Relaxed structures from a DFT study of the As vacancy at the Ga core of the 30° Shockley partial in GaAs (F-43m)

They can include metastable forms and reference structures, such as a clean host or a free molecule. Learned potentials proposed many of the starting structures, and made any amorphous part.

The defect in the perfect supercell (As287Ga288, charge -1), relaxed in r2SCAN:
575
Lattice="20.8284 -19.6372 0 20.8284 19.6372 0 0 0 16.0337" pbc="T T T"
As 20.83 -17.187 0.001
As 16.199 -13.931 -0.001
Ga 18.51 -13.104 -0.001
As 11.574 -10.65 0
As 18.511 -10.646 -0.001
Ga 13.887 -9.827 -0.001
As 13.886 -7.369 -0.001
Ga 9.263 -6.547 0
As 9.263 -4.09 -0.001
As 37.103 -4.117 0.037
Ga 4.637 -3.271 0.002
As 4.637 -0.814 0.001
As 39.348 -0.831 0.005
Ga 0 -0.003 0
Ga 6.949 0.011 -0.001
Ga 25.459 6.544 -0.001
Ga 32.404 6.528 -0.001
As 25.462 8.998 -0.001
Ga 20.829 9.823 -0.001
Ga 27.776 9.813 0
As 27.779 12.27 0
Ga 16.161 13.075 0.036
Ga 23.148 13.092 0
As 23.155 15.547 0.003
Ga 18.553 16.357 0.02
Ga 32.209 -3.154 0.326
Ga 33.601 -6.595 1.913
Ga 19.673 -16.369 2.006
As 19.673 -13.913 2.004
As 26.618 -13.902 2
Ga 15.045 -13.105 2.003
Ga 21.987 -13.092 2.002
As 15.043 -10.647 2.004
As 21.986 -10.636 2.002
As 28.934 -10.622 1.994
Ga 10.419 -9.827 2.004
Ga 17.356 -9.824 2.003
Ga 24.302 -9.817 1.999
Ga 31.253 -9.796 1.986
As 10.419 -7.37 2.003
As 17.354 -7.366 2.002
As 24.303 -7.362 1.997
As 31.254 -7.346 1.979
Ga 26.625 -6.551 1.989
Ga 12.731 -6.546 2.003
Ga 19.668 -6.545 2.001
As 5.796 -4.092 2.006
As 12.73 -4.089 2.002
As 19.665 -4.088 2.002
As 26.604 -4.094 1.995
As 33.606 -4.121 2.022
Ga 8.107 -3.269 2.004
Ga 15.041 -3.265 2.001
Ga 21.98 -3.272 1.999
Ga 28.914 -3.27 2.008
Ga 35.93 -3.271 1.996
As 1.163 -0.82 2.006
As 8.106 -0.812 2.003
As 15.041 -0.808 2
As 21.981 -0.817 2.001
As 28.921 -0.817 2.002
As 35.883 -0.823 2.017
Ga 3.475 0.002 2.005
Ga 10.418 0.014 2.001
Ga 17.354 0.015 1.999
Ga 24.296 0 2.001
Ga 31.232 0.004 2.031
Ga 38.198 -0.009 2.009
As 38.189 2.447 2.006
As 3.475 2.457 2.003
As 10.418 2.471 2
As 17.353 2.471 1.997
As 24.299 2.454 2.002
As 31.245 2.453 2.006
Ga 33.57 3.247 2
Ga 5.789 3.281 2.002
Ga 12.729 3.302 1.997
Ga 19.67 3.282 2
Ga 26.614 3.27 2.003
As 19.671 5.735 1.999
As 26.616 5.724 2.004
As 33.561 5.707 2.003
As 12.728 5.758 1.991
Ga 21.987 6.548 2.002
Ga 28.933 6.534 2.002
Ga 8.104 6.563 1.998
Ga 15.034 6.602 1.984
As 21.991 9.001 2.002
As 28.934 8.99 2.004
As 15.026 9.062 1.962
Ga 17.358 9.82 2.007
Ga 24.305 9.818 2.004
As 17.375 12.261 2.005
As 24.309 12.273 2.004
Ga 19.681 13.086 2.005
Ga 26.622 13.089 2.005
As 19.704 15.539 2.022
Ga 22.007 16.361 2.016
As 20.832 -17.186 4.011
Ga 23.145 -16.364 4.008
As 16.202 -13.917 4.01
As 23.145 -13.909 4.007
Ga 18.516 -13.095 4.009
Ga 25.46 -13.087 4.005
As 11.575 -10.648 4.008
As 18.514 -10.639 4.008
As 25.46 -10.633 4.004
Ga 13.888 -9.825 4.008
Ga 20.828 -9.819 4.006
Ga 27.777 -9.814 4
As 13.886 -7.367 4.007
As 20.827 -7.363 4.004
As 27.776 -7.359 3.999
Ga 30.098 -6.552 3.988
Ga 9.264 -6.549 4.009
Ga 16.198 -6.544 4.006
Ga 23.144 -6.546 4.002
As 9.264 -4.092 4.008
As 16.195 -4.087 4.005
As 23.139 -4.091 4.002
As 30.088 -4.093 3.997
As 37.039 -4.1 4.019
Ga 4.643 -3.273 4.014
Ga 11.575 -3.267 4.007
Ga 18.507 -3.264 4.004
Ga 25.455 -3.273 4.005
Ga 32.403 -3.271 4.019
As 4.635 -0.817 4.01
As 11.573 -0.81 4.006
As 18.508 -0.807 4.006
As 25.453 -0.819 4.006
As 32.405 -0.819 4.02
As 39.35 -0.825 4.016
Ga 0.006 -0.005 4.012
Ga 6.947 0.006 4.008
Ga 13.885 0.016 4.004
Ga 20.825 0.006 4.005
Ga 27.768 -0.002 4.013
Ga 34.725 -0.008 4.019
As 34.719 2.446 4.015
As 6.947 2.461 4.007
As 13.883 2.472 4.002
As 20.826 2.459 4.005
As 27.771 2.452 4.009
Ga 9.26 3.287 4.005
Ga 16.195 3.299 3.999
Ga 23.143 3.274 4.007
Ga 30.087 3.265 4.017
Ga 37.034 3.264 4.012
As 9.26 5.74 4.003
As 23.145 5.728 4.007
As 30.09 5.719 4.01
As 16.192 5.755 3.991
Ga 18.515 6.549 4.006
Ga 25.46 6.543 4.009
Ga 32.407 6.531 4.009
Ga 11.574 6.567 4.002
As 11.575 9.018 3.997
As 18.52 8.998 4.007
As 25.463 8.997 4.009
Ga 13.895 9.834 3.994
Ga 20.833 9.817 4.008
Ga 27.779 9.808 4.011
As 13.89 12.285 3.974
As 20.843 12.269 4.008
As 27.781 12.266 4.009
Ga 16.212 13.081 3.998
Ga 23.154 13.088 4.01
As 23.163 15.543 4.018
Ga 18.526 16.355 4.013
Ga 19.672 -16.37 6.015
As 19.672 -13.914 6.014
As 26.616 -13.905 6.01
Ga 15.045 -13.1 6.016
Ga 21.986 -13.093 6.012
As 15.043 -10.643 6.013
As 21.985 -10.637 6.01
As 28.931 -10.628 6.008
Ga 17.356 -9.821 6.012
Ga 24.301 -9.818 6.009
As 10.42 -7.372 6.014
As 17.354 -7.365 6.01
As 24.3 -7.363 6.007
As 31.244 -7.356 6.003
Ga 12.731 -6.547 6.013
Ga 19.668 -6.544 6.008
Ga 26.618 -6.547 6.005
Ga 33.563 -6.549 5.98
As 5.8 -4.093 6.016
As 12.73 -4.089 6.012
As 19.662 -4.087 6.006
As 26.611 -4.091 6.005
As 33.564 -4.096 6.009
Ga 8.11 -3.27 6.014
Ga 15.041 -3.264 6.011
Ga 21.976 -3.271 6.004
Ga 28.93 -3.277 6.008
Ga 35.882 -3.284 6.02
As 1.162 -0.821 6.017
As 8.104 -0.815 6.013
As 15.04 -0.806 6.01
As 21.982 -0.816 6.009
As 28.928 -0.822 6.012
As 35.875 -0.828 6.024
Ga 3.475 0 6.015
Ga 10.417 0.01 6.011
Ga 17.351 0.02 6.01
Ga 24.298 0 6.012
Ga 31.243 -0.006 6.031
Ga 38.19 -0.01 6.02
As 31.246 2.446 6.02
As 38.188 2.446 6.018
As 3.474 2.455 6.013
As 10.416 2.465 6.01
As 17.348 2.478 6.011
As 24.3 2.454 6.011
Ga 5.788 3.278 6.011
Ga 12.729 3.291 6.009
Ga 19.669 3.278 6.011
Ga 26.617 3.27 6.016
Ga 33.563 3.26 6.023
As 12.729 5.744 6.008
As 19.671 5.729 6.011
As 26.618 5.724 6.014
As 33.56 5.716 6.017
Ga 21.986 6.546 6.012
Ga 28.937 6.528 6.023
Ga 8.103 6.556 6.008
Ga 15.045 6.562 6.006
As 15.045 9.011 6.005
As 21.991 8.998 6.013
As 28.936 8.986 6.018
Ga 10.421 9.829 6.004
Ga 17.362 9.82 6.009
Ga 24.305 9.816 6.014
Ga 31.249 9.807 6.016
As 17.369 12.272 6.005
As 24.314 12.27 6.013
Ga 19.681 13.087 6.009
Ga 26.625 13.088 6.013
As 19.681 15.542 6.019
Ga 21.994 16.361 6.016
As 20.829 -17.188 8.02
Ga 23.142 -16.366 8.018
As 16.2 -13.921 8.02
As 23.143 -13.911 8.017
Ga 18.512 -13.099 8.018
Ga 25.458 -13.089 8.016
As 11.575 -10.653 8.022
As 18.511 -10.643 8.016
As 25.458 -10.635 8.013
Ga 13.887 -9.828 8.02
Ga 20.825 -9.822 8.014
Ga 27.774 -9.814 8.015
As 13.886 -7.37 8.018
As 20.822 -7.366 8.012
As 27.774 -7.361 8.009
Ga 9.264 -6.548 8.018
Ga 16.198 -6.546 8.015
Ga 23.137 -6.549 8.01
Ga 30.096 -6.548 8.023
As 9.265 -4.091 8.018
As 16.197 -4.088 8.015
As 23.127 -4.093 8.005
As 30.082 -4.093 8.007
As 37.032 -4.098 8.027
Ga 4.638 -3.272 8.017
Ga 11.576 -3.266 8.017
Ga 18.509 -3.266 8.013
Ga 25.44 -3.277 8.004
Ga 32.401 -3.28 8.019
As 4.634 -0.817 8.019
As 11.573 -0.809 8.017
As 18.508 -0.808 8.013
As 25.456 -0.822 8.014
As 32.401 -0.831 8.029
As 39.343 -0.827 8.025
Ga 6.946 0.006 8.017
Ga 13.885 0.017 8.016
Ga 20.825 0.004 8.014
Ga 27.774 -0.005 8.02
Ga 34.719 -0.022 8.037
As 27.773 2.448 8.019
As 34.716 2.436 8.026
As 6.946 2.46 8.016
As 13.884 2.474 8.017
As 20.826 2.458 8.015
Ga 30.1 3.233 8.044
Ga 9.259 3.286 8.015
Ga 16.194 3.304 8.021
Ga 23.142 3.273 8.016
Ga 37.028 3.259 8.024
As 9.259 5.739 8.014
As 23.145 5.727 8.016
As 30.094 5.697 8.03
As 16.19 5.763 8.029
Ga 25.46 6.543 8.018
Ga 32.405 6.524 8.028
Ga 11.572 6.568 8.014
Ga 18.514 6.553 8.015
As 11.572 9.018 8.014
As 18.516 9.003 8.016
As 25.463 8.997 8.018
Ga 13.891 9.831 8.011
Ga 20.831 9.819 8.017
Ga 27.778 9.812 8.02
As 13.895 12.275 7.979
As 20.845 12.272 8.012
As 27.78 12.268 8.019
Ga 16.21 13.086 8.006
Ga 23.155 13.09 8.015
As 23.156 15.545 8.018
Ga 18.518 16.354 8.024
Ga 20.827 19.631 8.022
Ga 19.665 -16.376 10.024
As 19.668 -13.919 10.023
As 26.618 -13.903 10.02
Ga 15.04 -13.114 10.028
Ga 21.982 -13.097 10.021
As 15.041 -10.654 10.024
As 21.981 -10.642 10.019
As 28.934 -10.622 10.019
Ga 17.353 -9.828 10.022
Ga 24.296 -9.822 10.018
Ga 31.249 -9.777 10.018
As 10.419 -7.37 10.023
As 17.353 -7.37 10.02
As 24.292 -7.369 10.013
As 31.25 -7.332 10.032
Ga 26.609 -6.553 10.013
Ga 12.731 -6.546 10.021
Ga 19.666 -6.547 10.017
Ga 33.59 -6.527 9.98
As 5.795 -4.09 10.022
As 12.731 -4.089 10.021
As 19.664 -4.09 10.017
As 26.585 -4.099 10.002
As 33.54 -4.088 10.018
Ga 8.107 -3.268 10.022
Ga 15.043 -3.265 10.02
Ga 21.979 -3.274 10.015
Ga 28.896 -3.282 9.999
Ga 35.865 -3.304 10.04
As 1.159 -0.82 10.027
As 8.106 -0.811 10.021
As 15.042 -0.808 10.019
As 21.981 -0.819 10.017
As 28.926 -0.832 10.02
As 35.864 -0.845 10.041
Ga 3.472 0.001 10.024
Ga 10.418 0.016 10.021
Ga 17.354 0.015 10.019
Ga 24.297 -0.003 10.016
Ga 38.173 -0.021 10.031
As 31.256 2.378 10.048
As 38.182 2.436 10.027
As 3.474 2.456 10.023
As 10.418 2.472 10.021
As 17.353 2.472 10.021
As 24.299 2.452 10.019
Ga 33.558 3.225 10.043
Ga 5.788 3.28 10.021
Ga 12.73 3.304 10.022
Ga 19.671 3.282 10.019
Ga 26.615 3.268 10.022
As 19.671 5.735 10.021
As 26.617 5.723 10.022
As 33.559 5.691 10.031
As 12.727 5.762 10.025
Ga 21.987 6.549 10.02
Ga 28.934 6.533 10.025
Ga 8.104 6.564 10.018
Ga 15.032 6.612 10.037
As 21.99 9.002 10.021
As 28.934 8.99 10.024
Ga 17.357 9.828 10.018
Ga 24.304 9.819 10.021
Ga 31.247 9.81 10.024
As 17.383 12.271 10
As 24.308 12.273 10.023
Ga 19.688 13.091 10.014
Ga 26.621 13.09 10.022
As 19.686 15.543 10.023
Ga 21.995 16.362 10.021
Ga 31.276 -0.108 10.093
As 15.019 9.08 10.06
As 20.826 -17.19 12.028
Ga 23.14 -16.367 12.028
As 16.192 -13.946 12.03
As 23.14 -13.914 12.025
Ga 18.504 -13.112 12.028
Ga 25.455 -13.091 12.025
As 11.574 -10.651 12.027
As 18.507 -10.652 12.025
As 25.452 -10.642 12.022
Ga 13.886 -9.828 12.026
Ga 20.821 -9.827 12.023
Ga 27.766 -9.819 12.026
As 13.886 -7.37 12.025
As 20.821 -7.37 12.021
As 27.757 -7.377 12.013
Ga 23.137 -6.552 12.019
Ga 9.263 -6.547 12.026
Ga 16.198 -6.546 12.024
As 9.263 -4.09 12.026
As 16.197 -4.089 12.023
As 23.132 -4.096 12.019
As 30.02 -4.119 11.981
As 37.046 -4.088 12.041
Ga 4.637 -3.27 12.026
Ga 11.575 -3.265 12.025
Ga 18.51 -3.268 12.022
Ga 25.448 -3.281 12.015
As 4.636 -0.814 12.026
As 11.574 -0.808 12.024
As 18.51 -0.811 12.022
As 25.45 -0.825 12.02
As 39.339 -0.831 12.034
Ga 6.949 0.012 12.025
Ga 13.886 0.017 12.023
Ga 20.826 0.003 12.021
Ga 27.765 -0.009 12.016
As 27.771 2.447 12.024
As 34.707 2.371 12.041
As 6.951 2.469 12.025
As 13.886 2.474 12.024
As 20.827 2.458 12.023
Ga 30.094 3.247 12.025
Ga 37.012 3.226 12.038
Ga 9.264 3.301 12.024
Ga 16.197 3.303 12.023
Ga 23.142 3.274 12.023
As 23.144 5.728 12.024
As 30.09 5.707 12.027
As 9.268 5.759 12.024
As 16.195 5.761 12.027
Ga 25.459 6.544 12.025
Ga 32.404 6.527 12.028
Ga 11.578 6.606 12.028
Ga 18.515 6.564 12.025
As 18.515 9.014 12.026
As 25.462 8.999 12.026
As 11.569 9.066 12.036
Ga 20.83 9.825 12.024
Ga 27.776 9.813 12.026
As 20.834 12.278 12.027
As 27.779 12.27 12.026
Ga 16.219 13.11 11.98
Ga 23.147 13.092 12.026
As 23.154 15.547 12.026
Ga 18.518 16.357 12.027
Ga 20.821 19.631 12.033
Ga 30.073 -6.565 12.078
As 32.419 -1.063 12.081
Ga 34.686 -0.111 12.079
Ga 13.854 9.97 12.078
As 13.866 12.465 12.06
Ga 32.428 -3.661 12.229
Ga 33.767 -5.4 13.69
Ga 19.645 -16.403 14.032
As 19.658 -13.939 14.03
As 26.632 -13.887 14.027
Ga 15.041 -13.11 14.03
Ga 21.974 -13.106 14.028
As 15.042 -10.651 14.03
As 21.977 -10.648 14.027
As 28.97 -10.578 14.023
Ga 17.354 -9.827 14.028
Ga 24.293 -9.825 14.025
Ga 31.278 -9.642 14.025
As 10.419 -7.369 14.03
As 17.354 -7.369 14.028
As 24.291 -7.37 14.025
As 31.454 -7.173 13.996
Ga 26.611 -6.559 14.017
Ga 12.731 -6.546 14.029
Ga 19.667 -6.548 14.026
As 5.795 -4.09 14.03
As 12.73 -4.089 14.028
As 19.665 -4.091 14.026
As 26.597 -4.101 14.024
Ga 8.106 -3.267 14.029
Ga 15.042 -3.265 14.027
Ga 21.98 -3.274 14.024
Ga 28.907 -3.272 13.973
As 35.818 -1.061 14.043
As 1.165 -0.818 14.032
As 8.106 -0.81 14.029
As 15.042 -0.808 14.027
As 21.981 -0.819 14.026
As 28.916 -0.823 14.024
Ga 31.244 -0.053 13.973
Ga 38.112 -0.107 14.039
Ga 3.477 0.005 14.031
Ga 10.418 0.016 14.028
Ga 17.354 0.015 14.026
Ga 24.296 -0.002 14.024
As 31.249 2.412 14.025
As 38.159 2.378 14.034
As 3.481 2.462 14.03
As 10.419 2.473 14.027
As 17.354 2.472 14.025
As 24.299 2.453 14.027
Ga 33.562 3.239 14.026
Ga 5.796 3.293 14.029
Ga 12.73 3.305 14.026
Ga 19.671 3.282 14.026
Ga 26.614 3.268 14.025
As 19.672 5.735 14.027
As 26.616 5.723 14.029
As 33.558 5.7 14.031
As 12.731 5.762 14.024
Ga 28.933 6.533 14.029
Ga 8.12 6.598 14.027
Ga 15.037 6.606 14.025
Ga 21.987 6.55 14.027
As 21.989 9.004 14.028
As 28.933 8.99 14.03
As 15.035 9.066 14.035
Ga 24.302 9.819 14.029
Ga 31.247 9.81 14.03
Ga 17.356 9.859 14.025
As 17.345 12.304 14.03
As 24.308 12.274 14.03
Ga 19.66 13.091 14.03
Ga 26.62 13.091 14.03
As 19.686 15.546 14.032
Ga 21.993 16.362 14.031
Ga 35.694 -3.656 14.106
As 13.808 12.468 15.826
Ga 23.143 -16.363 16.032
As 23.145 -13.909 16.031
Ga 25.46 -13.084 16.028
As 25.46 -10.631 16.028
Ga 20.824 -9.823 16.031
Ga 27.777 -9.806 16.019
As 20.823 -7.367 16.031
As 27.785 -7.354 16.019
Ga 30.133 -6.597 15.951
Ga 16.199 -6.546 16.031
Ga 23.139 -6.55 16.028
As 16.197 -4.089 16.031
As 23.133 -4.094 16.03
As 30.038 -4.122 16.001
Ga 11.574 -3.266 16.032
Ga 18.51 -3.267 16.03
Ga 25.447 -3.276 16.022
As 11.574 -0.809 16.031
As 18.51 -0.811 16.03
As 25.451 -0.821 16.03
As 32.406 -0.784 16.025
Ga 34.765 -0.054 16.008
Ga 13.886 0.017 16.03
Ga 20.826 0.004 16.029
Ga 27.765 -0.003 16.027
As 27.769 2.449 16.032
As 34.718 2.412 16.028
As 6.951 2.468 16.032
As 13.886 2.474 16.028
As 20.827 2.458 16.03
Ga 30.089 3.248 16.023
Ga 37.027 3.247 16.029
Ga 9.264 3.3 16.029
Ga 16.197 3.302 16.027
Ga 23.142 3.274 16.031
As 23.144 5.728 16.032
As 30.09 5.708 16.031
As 9.269 5.757 16.027
As 16.195 5.759 16.023
Ga 11.579 6.606 16.021
Ga 18.514 6.564 16.028
As 18.514 9.014 16.027
As 11.584 9.064 16.008
Ga 13.869 9.996 15.997
As 20.836 12.276 16.03
